Relaxed structures: RbIF

The outermost plane of Rb on both faces of a (101) film of RbIF was replaced by Na, K or Cs. The film has 12 atoms in its cell. They relaxed, at the in-plane lattice that an earlier step gave it.

A (101) film of RbIF, about 8 Å thick (on the ordered crystal's own axes), relaxed in PBEsol:
12
Lattice="4.1549 0 0 -2.0775 10.5216 0 0 0 19.6985" pbc="T T F"
Rb 0 3.758 6.847
F 0 6.278 7.43
I 0 8.596 7.388
I 2.077 0.829 7.697
F 2.077 3.63 8.486
Rb 2.077 6.25 9.32
Rb 0 2.63 10.379
F 0 5.25 11.212
I 0 8.052 12.001
I 2.077 0.285 12.31
F 2.077 2.603 12.269
Rb 2.077 5.123 12.852

A (101) film of RbIF, about 8 Å thick (on the ordered crystal's own axes), with Na for the outermost Rb, relaxed in PBEsol:
12
Lattice="4.1549 0 0 -2.0775 10.5216 0 0 0 19.0068" pbc="T T F"
Na 0 4.308 7.069
I 0 8.858 7.105
I 2.077 1.095 7.186
F 0 6.463 7.314
F 2.077 3.926 7.875
Rb 2.077 6.515 9.024
Rb 0 2.366 9.983
F 0 4.955 11.132
F 2.077 2.417 11.693
I 0 7.786 11.821
I 2.077 0.023 11.902
Na 2.077 4.573 11.938

A (101) film of RbIF, about 8 Å thick (on the ordered crystal's own axes), with K for the outermost Rb, relaxed in PBEsol:
12
Lattice="4.1549 0 0 -2.0775 10.5216 0 0 0 19.0068" pbc="T T F"
K 0 3.851 6.697
I 0 8.631 7.04
F 0 6.29 7.108
I 2.077 0.868 7.324
F 2.077 3.664 8.119
Rb 2.077 6.298 8.963
Rb 0 2.583 10.044
F 0 5.217 10.888
I 0 8.013 11.683
F 2.077 2.591 11.898
I 2.077 0.249 11.967
K 2.077 5.03 12.31

A (101) film of RbIF, about 8 Å thick (on the ordered crystal's own axes), with Cs for the outermost Rb, relaxed in PBEsol:
12
Lattice="4.1549 0 0 -2.0775 10.5216 0 0 0 19.0068" pbc="T T F"
Cs 0 3.735 6.241
F 0 6.271 7.137
I 0 8.583 7.095
I 2.077 0.811 7.382
F 2.077 3.62 8.097
Rb 2.077 6.208 9.022
Rb 0 2.673 9.985
F 0 5.261 10.91
I 0 8.069 11.624
I 2.077 0.298 11.911
F 2.077 2.61 11.87
Cs 2.077 5.146 12.766
